Relaxed point defects in BaCa2O3 (P-3m1)

Each is one defect in a periodic cell, named by the atoms that it adds and removes. Nearby atoms may have rearranged, and its site needn't be the most stable one. Unless it was free, the lattice is the bulk crystal's, which may come from another functional.

Te in place of one O atom (Ba9Ca18O26Te), loosely relaxed in r2SCAN:
54
Lattice="-10.6388 0 0 -5.3194 -9.2134 0 -5.3194 3.0711 8.8393" pbc="T T T"
Ba -12.612 -9.103 0.303
Ba -8.664 -9.102 0.311
Ba -5.319 -3.283 0.316
O -10.641 -8.168 1.73
O -12.409 -5.118 1.692
O -8.868 -5.119 1.692
O -7.115 -2.059 1.731
O -3.522 -2.061 1.733
O -10.639 -2.047 1.691
O -14.269 -8.137 1.895
O -7.009 -8.138 1.898
O -5.319 -5.22 1.884
Ca -10.639 -4.097 3.043
Ca -12.402 -7.089 3.081
Ca -8.878 -7.088 3.082
Ca -14.109 -4.124 3.082
Ca -7.169 -4.123 3.081
Ca -12.351 -1.074 3.083
Ca -8.926 -1.074 3.08
Ca -5.319 -1.02 3.062
Ca -15.958 -7.163 3.196
O -5.321 -3.004 4.335
O -7.033 -0.038 4.339
O -3.605 -0.036 4.34
O -14.096 -6.088 4.409
O -10.64 -6.126 4.394
O -7.184 -6.087 4.408
O -12.395 -3.083 4.392
O -8.883 -3.082 4.392
O -10.638 -0.108 4.408
Ca -15.958 -4.845 5.623
Ca -12.65 0.882 5.629
Ca -8.627 0.879 5.629
Ca -14.175 -2.056 5.732
Ca -7.103 -2.057 5.733
Ca -5.319 1.035 5.736
Ca -12.422 -5.127 5.79
Ca -8.858 -5.127 5.788
Ca -10.64 -2.039 5.789
O -10.639 -4.098 7.135
O -17.765 -4.023 7.063
O -14.154 -4.02 7.063
O -12.463 -1.089 7.064
O -8.814 -1.091 7.063
O -15.958 -1.028 7.052
O -14.265 2.033 7.066
Te -10.652 2.025 7.127
O -7.011 2.032 7.065
Ba -10.638 -6.143 8.822
Ba -15.96 -3.107 8.751
Ba -12.411 -3.07 8.821
Ba -8.866 -3.07 8.822
Ba -14.163 0.01 8.755
Ba -7.116 0.009 8.754

Te in place of one O atom (Ba9Ca18O26Te, charge +2), loosely relaxed in r2SCAN:
54
Lattice="-10.6388 0 0 -5.3194 -9.2134 0 -5.3194 3.0711 8.8393" pbc="T T T"
Ba -14.113 -6.153 0.024
Ba -7.158 -6.159 0.029
Ba -10.636 -6.148 0.021
Ba -10.628 -0.002 0.136
O -14.01 -8.225 1.639
O -7.257 -8.233 1.638
O -5.319 -5.087 1.649
O -6.991 -2.123 1.624
O -3.637 -2.125 1.623
O -10.635 -8.201 1.733
O -12.352 -5.025 1.749
O -8.919 -5.023 1.749
O -10.634 -1.469 2.52
Ca -12.36 -7.135 3.04
Ca -8.909 -7.138 3.038
Ca -15.954 -6.84 3.002
Ca -14.173 -4.091 3.045
Ca -7.099 -4.089 3.049
Ca -12.924 -1.078 2.978
Ca -8.345 -1.071 2.973
Ca -5.315 -1.033 3.048
Ca -10.634 -4.118 3.158
Te -10.63 -0.206 4.146
O -14.156 -6.125 4.365
O -10.635 -6.107 4.438
O -7.116 -6.124 4.365
O -5.315 -3.068 4.385
O -6.979 0.019 4.418
O -3.651 0.021 4.419
O -12.454 -3.125 4.47
O -8.818 -3.125 4.472
Ca -15.955 -5.12 5.72
Ca -12.44 -5.148 5.787
Ca -8.832 -5.145 5.787
Ca -14.221 -2.087 5.797
Ca -7.05 -2.084 5.796
Ca -5.316 1.041 5.765
Ca -12.645 1.104 5.806
Ca -8.622 1.102 5.811
Ca -10.642 -2.407 5.894
O -10.635 1.907 6.824
O -17.694 -4.132 7.083
O -14.215 -4.135 7.083
O -15.953 -1.025 7.13
O -14.221 2.062 7.14
O -7.048 2.065 7.143
O -10.636 -4.187 7.249
O -12.56 -1.016 7.161
O -8.7 -1.004 7.165
Ba -17.649 -6.158 8.748
Ba -10.633 -0.054 8.676
Ba -14.263 -6.16 8.753
Ba -17.699 -0.001 8.803
Ba -14.2 -0.003 8.794

Te in place of one O atom (Ba9Ca18O26Te, charge +4), relaxed in r2SCAN:
54
Lattice="-10.6388 0 0 -5.3194 -9.2134 0 -5.3194 3.0711 8.8393" pbc="T T T"
Ba -7.089 -6.14 0.012
Ba -10.637 0.007 0.018
Ba -5.287 -3.059 0.081
Ba -7.076 0.016 0.084
Ba -3.464 0.044 0.163
Ba -8.938 -3.112 0.544
O -14.087 -8.173 1.663
O -10.598 -8.152 1.718
O -12.328 -5.072 1.713
O -5.252 -5.043 1.656
O -3.488 -2.031 1.722
O -7.082 -8.185 1.79
O -7.066 -2.038 1.802
O -8.768 -5.153 1.924
O -10.62 -1.948 1.923
Ca -15.749 -7.041 2.843
Ca -12.346 -7.082 2.985
Ca -14.078 -4.083 2.981
Ca -8.861 -7.208 3.115
Ca -7.012 -4.054 3.128
Ca -12.446 -0.999 3.118
Ca -8.787 -0.977 3.124
Ca -5.304 -1.011 3.083
Ca -10.643 -4.098 3.198
O -17.433 -6.231 4.446
O -14.141 -6.118 4.369
O -15.92 -3.088 4.393
O -3.677 -0.079 4.36
O -7.086 0.039 4.395
O -10.563 0.311 4.446
O -10.611 -6.12 4.452
O -12.378 -3.062 4.454
O -8.795 -3.032 4.463
Te -11.657 1.46 5.615
Ca -15.814 -4.923 5.707
Ca -14.172 -2.339 5.66
Ca -8.622 1.049 5.708
Ca -5.558 1.182 5.665
Ca -12.388 -5.108 5.794
Ca -8.88 -5.07 5.834
Ca -10.601 -2.087 5.833
Ca -7.037 -2.018 5.764
Ca -13.91 0.151 6.477
O -14.169 -4.155 7.077
O -17.606 -4.139 7.069
O -10.588 -4.066 7.109
O -15.807 -0.942 7.069
O -8.833 -0.901 7.067
O -7.134 2.088 7.078
O -12.291 -1.1 7.186
O -14.201 2.18 7.181
Ba -8.775 -3.018 8.71
Ba -15.889 -3.025 8.832
Ba -17.657 0.036 8.835

Te in place of one O atom (Ba9Ca18O26Te, charge +1, atomic moments summing to 0.7 μB), loosely relaxed in r2SCAN:
54
Lattice="-10.6388 0 0 -5.3194 -9.2134 0 -5.3194 3.0711 8.8393" pbc="T T T"
Ba -12.37 -3.076 0.01
Ba -8.897 -3.078 0.008
Ba -10.634 0.015 0.162
O -14.08 -8.18 1.694
O -10.634 -8.187 1.729
O -7.192 -8.188 1.696
O -12.393 -5.1 1.735
O -8.875 -5.101 1.734
O -5.316 -5.043 1.662
O -7.012 -2.094 1.668
O -3.615 -2.093 1.67
O -10.634 -2.031 1.843
Ca -15.952 -6.839 2.967
Ca -12.711 -1.161 2.97
Ca -8.556 -1.167 2.97
Ca -12.383 -7.152 3.052
Ca -8.887 -7.152 3.052
Ca -14.177 -4.09 3.057
Ca -10.634 -4.104 3.083
Ca -7.091 -4.092 3.057
Ca -5.315 -1.028 3.062
O -14.149 -6.097 4.396
O -10.634 -6.14 4.436
O -7.121 -6.097 4.398
O -12.44 -3.119 4.435
O -8.827 -3.12 4.434
O -5.315 -3.075 4.396
Te -10.643 -0.001 4.414
O -7.019 -0.003 4.414
O -3.61 0 4.416
Ca -15.954 -5.109 5.75
Ca -12.411 -5.126 5.775
Ca -8.859 -5.124 5.775
Ca -14.204 -2.064 5.78
Ca -7.064 -2.063 5.78
Ca -5.315 1.025 5.768
Ca -10.638 -2.376 5.867
Ca -12.71 1.162 5.86
Ca -8.559 1.159 5.862
O -10.634 2.028 6.986
O -17.714 -4.115 7.097
O -14.195 -4.116 7.097
O -15.954 -1.028 7.102
O -12.505 -1.038 7.138
O -8.761 -1.029 7.135
O -10.633 -4.175 7.169
O -14.255 2.091 7.161
O -7.014 2.09 7.161
Ba -10.634 -0.018 8.671
Ba -17.691 -6.138 8.82
Ba -14.219 -6.14 8.819
Ba -19.46 -3.07 8.834
Ba -15.955 -3.072 8.835
Ba -12.447 -3.076 8.837

Te in place of one O atom (Ba9Ca18O26Te, charge +3, atomic moments summing to 0.7 μB), loosely relaxed in r2SCAN:
54
Lattice="-10.6388 0 0 -5.3194 -9.2134 0 -5.3194 3.0711 8.8393" pbc="T T T"
Ba -12.402 -9.194 0.02
Ba -5.342 -9.2 0.033
Ba -7.097 -6.167 0.028
Ba -10.572 -6.093 0.013
Ba -5.307 -3.072 0.022
Ba -12.325 -3.038 0.008
Ba -3.437 0.066 0.217
Ba -8.925 -3.104 0.502
O -5.259 -5.042 1.648
O -14.092 -8.184 1.653
O -10.603 -8.162 1.696
O -12.335 -5.072 1.712
O -3.497 -2.033 1.694
O -7.05 -2.023 1.751
O -7.046 -8.166 1.87
O -8.799 -5.149 1.897
O -10.633 -1.976 1.9
Ca -15.721 -7.024 2.847
Ca -12.333 -7.09 2.98
Ca -14.079 -4.064 2.984
Ca -7.033 -4.047 3.109
Ca -8.792 -0.996 3.112
Ca -5.311 -1.018 3.069
Ca -8.838 -7.176 3.159
Ca -10.643 -4.098 3.189
Ca -12.41 -0.993 3.162
O -14.093 -6.092 4.326
O -15.924 -3.063 4.39
O -3.698 -0.092 4.357
O -7.064 0.026 4.391
O -10.622 -6.128 4.451
O -17.672 -5.951 4.519
O -12.387 -3.065 4.453
O -8.797 -3.034 4.459
O -10.44 -0.042 4.523
Te -11.566 1.509 5.417
Ca -15.848 -4.914 5.693
Ca -14.181 -2.314 5.694
Ca -8.628 1.014 5.694
Ca -5.542 1.16 5.704
Ca -12.396 -5.111 5.792
Ca -8.875 -5.076 5.833
Ca -10.601 -2.08 5.833
Ca -7.041 -2.017 5.758
Ca -13.797 0.217 6.441
O -14.189 -4.176 7.089
O -17.603 -4.083 7.1
O -10.608 -4.078 7.135
O -15.749 -0.913 7.068
O -8.787 -0.924 7.103
O -7.163 2.084 7.091
O -12.33 -1.182 7.226
O -14.286 2.187 7.223
Ba -8.79 -3.031 8.72
